Relaxed structures: P4/mbm Nb3Si2(110) on P-31m CaSb2O6(10-11)

2 cells of Nb3Si2(110) on 2 of CaSb2O6(10-11), with [001] along [11-2-3]; the film is strained by +4.3% and +2.3% in the plane and −1.9% along its normal. The learned potential PET-MAD placed the film on the substrate, for up to three pairs of terminations. DFT then relaxed up to 6 Å on each side of the interface, with the rest of the substrate held and the rest of the film rigid, and the same atoms of each slab alone.

The interface (12 Ca, 36 Nb, 72 O, 24 Sb and 24 Si atoms), relaxed in r2SCAN+rVV10:
168
Lattice="-2.6265 6.7519 0 -7.8793 -6.7519 0 0 0 46.08" pbc="T T F"
O -6.807 1.977 6.523
O -1.555 1.977 6.523
O -5.898 -0.789 6.662
O -3.272 5.963 6.662
Sb -7.949 -5.869 7.25
Sb -5.322 0.883 7.25
O -6.933 -4.105 7.279
O -4.306 2.647 7.279
Ca -7.725 -1.828 7.654
Ca -2.472 -1.828 7.654
O -8.783 0.292 7.889
O -3.53 0.292 7.889
Sb -7.874 2.077 8.164
Sb -2.621 2.077 8.164
O -4.552 -2.842 8.59
O -1.926 3.91 8.59
O -6.256 1.152 8.954
O -1.004 1.152 8.954
O -6.913 -1.734 9.836
O -4.286 5.018 9.836
O -5.984 -4.457 10.02
O -3.357 2.295 10.02
Sb -5.248 -2.652 10.447
Sb -2.622 4.1 10.447
O -9.544 -0.921 10.735
O -4.291 -0.921 10.735
Ca -7.872 -5.5 11.053
Ca -5.246 1.252 11.053
O -8.847 -3.347 11.314
O -6.22 3.405 11.314
Sb -7.879 -1.621 11.581
Sb -2.626 -1.621 11.581
O -7.185 0.207 11.966
O -1.933 0.207 11.966
O -6.219 -2.534 12.2
O -3.593 4.218 12.2
O -6.913 -5.418 13.203
O -4.287 1.334 13.203
O -8.573 -1.406 13.437
O -3.32 -1.406 13.437
Sb -7.879 0.422 13.822
Sb -2.627 0.422 13.822
O -6.913 2.144 14.091
O -1.66 2.144 14.091
Ca -5.253 -2.443 14.382
Ca -2.626 4.309 14.382
O -6.219 -0.278 14.673
O -0.966 -0.278 14.673
Sb -7.879 -5.308 14.942
Sb -5.253 1.444 14.942
O -7.185 -3.48 15.328
O -4.559 3.272 15.328
O -8.846 0.531 15.561
O -3.593 0.531 15.561
O -9.54 -2.353 16.564
O -4.287 -2.353 16.564
O -5.947 1.659 16.798
O -0.694 1.659 16.798
Sb -7.879 -3.265 17.183
Sb -5.253 3.487 17.183
O -6.913 -1.543 17.453
O -4.287 5.209 17.453
Ca -7.879 0.622 17.744
Ca -2.626 0.622 17.744
O -6.219 -3.965 18.035
O -3.593 2.787 18.035
Sb -5.253 -2.243 18.304
Sb -2.626 4.509 18.304
O -9.812 -0.415 18.689
O -4.559 -0.415 18.689
O -8.846 -3.156 18.923
O -6.219 3.596 18.923
O -6.913 0.712 19.926
O -1.66 0.712 19.926
O -5.947 -2.028 20.16
O -3.32 4.724 20.16
Sb -5.265 -0.209 20.528
Sb -2.613 6.556 20.529
O -4.295 1.517 20.802
O -6.926 -5.214 20.856
Ca -5.247 3.684 21.146
Ca -7.853 -3.03 21.285
O -3.606 -0.928 21.345
O -8.872 -0.851 21.491
Sb -2.647 0.786 21.624
Sb -7.861 0.888 21.692
O -7.153 2.677 22.136
O -1.014 -0.178 22.229
O -1.894 2.549 22.165
O -6.223 -0.092 22.265
O -6.986 -3.046 23.403
O -4.301 3.672 23.375
O -3.35 0.875 23.457
O -8.465 1.022 23.59
Sb -5.368 -3.774 23.987
Sb -2.657 2.664 24.002
Ca -10.363 -0.082 24.117
O -4.388 -2.065 24.319
Ca -5.301 0.124 24.351
O -1.89 4.399 24.376
O -6.242 2.282 24.854
O -1.167 1.725 25.006
Sb -5.215 3.99 25.138
O -3.775 2.438 25.628
Sb -8.322 -2.106 25.894
O -5.78 -4.07 25.975
O -6.705 0.191 26.338
O -3.564 -0.201 26.615
Si -1.143 2.068 26.673
Si -2.678 5.796 26.947
Nb -6.722 2.181 27.096
Nb -5.286 -0.867 27.469
Nb -6.771 -3.609 27.721
Nb -2.419 -1.626 27.71
Nb -3.528 1.598 27.656
Nb -8.078 -0.13 27.932
Nb -1.844 4.062 28.641
Nb -0.469 0.782 28.726
Si -4.529 -2.744 28.959
Si -5.784 0.85 29.096
Si -2.44 1.972 30.148
Si -3.74 5.355 30.135
Si -7.932 -3.876 30.204
Si -9.247 -0.581 30.238
Nb -4.909 3.022 30.203
Nb -6.753 -1.537 30.27
Nb -3.602 -0.387 30.254
Nb -8.103 1.804 30.267
Si -4.509 -2.662 31.382
Si -5.828 0.736 31.433
Nb -0.597 0.715 31.794
Nb -1.94 4.07 31.806
Nb -6.809 -3.497 32.535
Nb -2.213 -1.81 32.537
Nb -8.122 -0.121 32.535
Nb -3.526 1.566 32.537
Nb -5.168 -0.963 33.277
Nb -6.481 2.413 33.277
Si -1.227 2.412 33.673
Si -2.541 5.788 33.673
Nb -6.861 -5.444 34.865
Si -5.668 -3.093 34.866
Si -3.358 -2.208 34.867
Nb -8.175 -2.068 34.865
Nb -2.162 0.139 34.868
Si -6.981 0.283 34.866
Si -4.671 1.167 34.867
Nb -3.475 3.515 34.868
Si -1.23 2.412 36.065
Si -2.543 5.788 36.065
Nb -5.168 -0.964 36.428
Nb -6.481 2.412 36.428
Nb -6.804 -3.498 37.186
Nb -2.22 -1.811 37.186
Nb -8.117 -0.122 37.186
Nb -3.533 1.565 37.186
Nb -0.573 0.722 37.974
Nb -1.886 4.098 37.974
Si -4.511 -2.656 38.463
Si -5.824 0.72 38.463
Nb -6.843 -1.588 39.213
Nb -3.493 -0.348 39.213
Nb -8.156 1.788 39.213
Nb -4.806 3.028 39.213
Si -7.956 -3.928 39.594
Si -9.269 -0.552 39.594
Si -2.379 1.996 39.598
Si -3.692 5.372 39.598

The strained slab of P4/mbm Nb3Si2(110) alone (36 Nb and 24 Si atoms), relaxed in r2SCAN+rVV10:
60
Lattice="-2.6265 6.7519 0 -7.8793 -6.7519 0 0 0 25.92" pbc="T T F"
Si -1.187 2.408 6.566
Si -2.5 5.784 6.566
Nb -5.128 -0.968 7.09
Nb -6.441 2.408 7.09
Nb -6.736 -3.5 7.563
Nb -2.203 -1.812 7.563
Nb -8.05 -0.124 7.563
Nb -3.516 1.564 7.563
Nb -0.531 0.719 8.409
Nb -1.844 4.095 8.409
Si -4.47 -2.656 8.758
Si -5.783 0.72 8.758
Si -7.877 -3.91 9.919
Si -9.19 -0.534 9.919
Si -2.377 1.973 9.919
Si -3.691 5.349 9.919
Nb -6.72 -1.551 9.994
Nb -3.534 -0.385 9.994
Nb -8.033 1.825 9.994
Nb -4.847 2.991 9.994
Si -4.47 -2.655 11.139
Si -5.783 0.721 11.139
Nb -0.531 0.72 11.545
Nb -1.844 4.096 11.545
Nb -6.768 -3.501 12.271
Nb -2.172 -1.813 12.273
Nb -8.081 -0.125 12.271
Nb -3.485 1.563 12.273
Nb -5.127 -0.966 13.013
Nb -6.44 2.41 13.013
Si -1.186 2.408 13.409
Si -2.499 5.784 13.409
Nb -6.82 -5.448 14.601
Si -5.627 -3.097 14.602
Si -3.317 -2.212 14.603
Nb -8.133 -2.072 14.601
Nb -2.121 0.136 14.604
Si -6.94 0.279 14.602
Si -4.63 1.164 14.603
Nb -3.434 3.511 14.604
Si -1.188 2.408 15.8
Si -2.502 5.784 15.8
Nb -5.127 -0.968 16.164
Nb -6.44 2.408 16.164
Nb -6.762 -3.501 16.921
Nb -2.179 -1.815 16.922
Nb -8.076 -0.125 16.921
Nb -3.492 1.561 16.922
Nb -0.532 0.719 17.71
Nb -1.845 4.095 17.71
Si -4.47 -2.659 18.199
Si -5.783 0.717 18.199
Nb -6.802 -1.591 18.949
Nb -3.452 -0.352 18.949
Nb -8.115 1.785 18.949
Nb -4.765 3.024 18.949
Si -7.915 -3.931 19.33
Si -9.228 -0.555 19.33
Si -2.338 1.993 19.334
Si -3.651 5.369 19.334

The interface (12 Ca, 36 Nb, 72 O, 24 Sb and 24 Si atoms), relaxed in r2SCAN+rVV10:
168
Lattice="-2.6265 6.7519 0 -7.8793 -6.7519 0 0 0 48" pbc="T T F"
O -6.807 1.977 7.129
O -1.555 1.977 7.129
O -5.898 -0.789 7.268
O -3.272 5.963 7.268
Sb -7.949 -5.869 7.856
O -6.933 -4.105 7.885
Sb -5.322 0.883 7.856
O -4.306 2.647 7.885
Ca -7.725 -1.828 8.259
Ca -2.472 -1.828 8.259
O -8.783 0.292 8.495
O -3.53 0.292 8.495
Sb -7.874 2.077 8.77
Sb -2.621 2.077 8.77
O -4.552 -2.842 9.195
O -1.926 3.91 9.195
O -6.256 1.152 9.56
O -1.004 1.152 9.56
O -6.913 -1.734 10.442
O -4.286 5.018 10.442
O -5.984 -4.457 10.626
O -3.357 2.295 10.626
Sb -5.248 -2.652 11.053
Sb -2.622 4.1 11.053
O -9.544 -0.921 11.341
O -4.291 -0.921 11.341
Ca -7.872 -5.5 11.659
Ca -5.246 1.252 11.659
O -8.847 -3.347 11.92
O -6.22 3.405 11.92
Sb -7.879 -1.621 12.187
Sb -2.626 -1.621 12.187
O -7.185 0.207 12.572
O -1.933 0.207 12.572
O -6.219 -2.534 12.806
O -3.593 4.218 12.806
O -6.913 -5.418 13.809
O -4.287 1.334 13.809
O -8.573 -1.406 14.042
O -3.32 -1.406 14.042
Sb -7.879 0.422 14.428
Sb -2.627 0.422 14.428
O -6.913 2.144 14.697
O -1.66 2.144 14.697
Ca -5.253 -2.443 14.988
Ca -2.626 4.309 14.988
O -6.219 -0.278 15.279
O -0.966 -0.278 15.279
Sb -7.879 -5.308 15.548
Sb -5.253 1.444 15.548
O -7.185 -3.48 15.934
O -4.559 3.272 15.934
O -8.846 0.531 16.167
O -3.593 0.531 16.167
O -9.54 -2.353 17.17
O -4.287 -2.353 17.17
O -5.947 1.659 17.404
O -0.694 1.659 17.404
Sb -7.879 -3.265 17.789
Sb -5.253 3.487 17.789
O -6.913 -1.543 18.058
O -4.287 5.209 18.058
Ca -7.879 0.622 18.35
Ca -2.626 0.622 18.35
O -6.219 -3.965 18.641
O -3.593 2.787 18.641
Sb -5.253 -2.243 18.91
Sb -2.626 4.509 18.91
O -9.812 -0.415 19.295
O -4.559 -0.415 19.295
O -8.846 -3.156 19.529
O -6.219 3.596 19.529
O -6.913 0.712 20.532
O -1.66 0.712 20.532
O -5.947 -2.028 20.766
O -3.32 4.724 20.766
Sb -5.254 -0.206 21.142
Sb -2.627 6.554 21.14
O -4.302 1.517 21.414
O -6.931 -5.213 21.455
Ca -7.867 -3.039 21.807
Ca -5.225 3.692 21.759
O -8.852 -0.872 22.024
O -3.599 -0.91 21.99
Sb -2.639 0.816 22.253
Sb -7.871 0.862 22.265
O -1.94 2.635 22.621
O -7.215 2.695 22.69
O -6.23 -0.105 22.868
O -0.991 -0.124 22.858
O -4.182 3.806 23.933
O -3.321 0.987 24.106
O -8.457 1.003 24.15
O -6.858 -3.006 24.257
Sb -2.583 2.81 24.509
Sb -5.142 -3.923 24.625
O -9.503 -2.202 24.837
O -4.36 -2.141 24.923
Ca -10.417 -0.011 24.874
Ca -5.332 0.011 25.014
O -0.929 2.056 25.216
O -5.999 2.272 25.292
Sb -5.171 4.108 25.735
Sb -7.977 -2.91 25.909
O -7.07 -0.866 26.346
O -3.442 2.825 26.304
O -5.915 -4.351 26.439
O -2.998 6.386 27.058
Si -6.882 -0.858 28.02
Si -5.582 -4.288 28.097
Si -4.484 -0.069 28.18
Nb -1.989 -1.053 28.277
Nb -3.453 2.345 28.318
Si -5.927 3.338 28.308
Nb -9.56 -0.002 28.42
Nb -8.096 -3.208 28.698
Si -1.246 1.262 29.368
Si -2.505 4.521 29.417
Nb -5.133 -2.176 29.74
Nb -6.429 1.173 29.721
Nb -6.759 -4.752 30.519
Nb -8.082 -1.282 30.547
Nb -3.438 0.333 30.531
Nb -4.783 3.776 30.559
Nb -1.864 2.881 31.332
Nb -3.158 6.276 31.288
Si -5.753 -0.473 31.637
Si -7.084 2.881 31.631
Si -7.904 -5.105 32.86
Nb -6.708 -2.757 32.861
Si -9.217 -1.729 32.86
Nb -3.528 -1.588 32.858
Nb -8.021 0.619 32.861
Si -2.335 0.763 32.859
Nb -4.841 1.788 32.858
Si -3.648 4.139 32.859
Si -5.774 -0.484 34.053
Si -7.088 2.892 34.053
Nb -1.837 2.89 34.452
Nb -3.15 6.266 34.452
Nb -6.759 -4.705 35.19
Nb -8.072 -1.329 35.19
Nb -3.476 0.358 35.192
Nb -4.789 3.734 35.192
Nb -5.116 -2.17 35.916
Nb -6.429 1.206 35.916
Si -1.178 1.203 36.306
Si -2.491 4.579 36.306
Si -5.653 -4.291 37.53
Nb -8.129 -3.274 37.481
Nb -2.103 -1.072 37.487
Si -6.966 -0.915 37.53
Si -4.583 -0.052 37.533
Nb -9.442 0.102 37.481
Nb -3.416 2.304 37.487
Si -5.896 3.324 37.533
Si -1.171 1.201 38.653
Si -2.484 4.577 38.653
Nb -5.12 -2.173 39.037
Nb -6.433 1.203 39.037
Nb -6.811 -4.718 39.863
Nb -8.124 -1.342 39.863
Nb -3.409 0.372 39.862
Nb -4.722 3.748 39.862
Nb -1.832 2.888 40.357
Nb -3.145 6.264 40.357
Si -5.768 -0.479 40.877
Si -7.081 2.897 40.877

The strained slab of P4/mbm Nb3Si2(110) alone (36 Nb and 24 Si atoms), relaxed in r2SCAN+rVV10:
60
Lattice="-2.6265 6.7519 0 -7.8793 -6.7519 0 0 0 25.92" pbc="T T F"
Si -5.557 -4.26 6.575
Si -6.87 -0.884 6.575
Si -4.612 -0.07 6.575
Si -5.926 3.306 6.575
Nb -7.965 -3.229 6.994
Nb -2.204 -1.1 6.993
Nb -9.278 0.147 6.994
Nb -3.517 2.275 6.993
Si -1.145 1.212 7.679
Si -2.458 4.587 7.679
Nb -5.085 -2.165 8.265
Nb -6.398 1.211 8.265
Nb -6.727 -4.697 8.984
Nb -8.04 -1.321 8.984
Nb -3.443 0.368 8.983
Nb -4.756 3.744 8.983
Nb -1.802 2.9 9.741
Nb -3.115 6.276 9.741
Si -5.741 -0.477 10.1
Si -7.054 2.899 10.1
Si -7.87 -5.097 11.317
Nb -6.674 -2.75 11.318
Si -9.183 -1.721 11.317
Nb -3.494 -1.581 11.315
Nb -7.987 0.626 11.318
Si -2.301 0.77 11.316
Nb -4.808 1.795 11.315
Si -3.615 4.146 11.316
Si -5.741 -0.476 12.511
Si -7.054 2.9 12.511
Nb -1.803 2.897 12.909
Nb -3.116 6.273 12.909
Nb -6.725 -4.698 13.647
Nb -8.038 -1.322 13.647
Nb -3.442 0.366 13.649
Nb -4.755 3.742 13.649
Nb -5.082 -2.163 14.373
Nb -6.395 1.213 14.373
Si -1.144 1.21 14.764
Si -2.457 4.586 14.764
Nb -8.095 -3.266 15.938
Nb -2.069 -1.064 15.944
Nb -9.408 0.109 15.938
Nb -3.382 2.312 15.944
Si -5.619 -4.283 15.987
Si -6.932 -0.907 15.987
Si -4.549 -0.045 15.99
Si -5.862 3.331 15.99
Si -1.137 1.209 17.11
Si -2.45 4.585 17.11
Nb -5.086 -2.166 17.495
Nb -6.399 1.21 17.495
Nb -6.777 -4.711 18.32
Nb -8.091 -1.335 18.32
Nb -3.375 0.379 18.32
Nb -4.689 3.755 18.32
Nb -1.798 2.895 18.814
Nb -3.111 6.271 18.814
Si -5.734 -0.472 19.334
Si -7.047 2.904 19.334
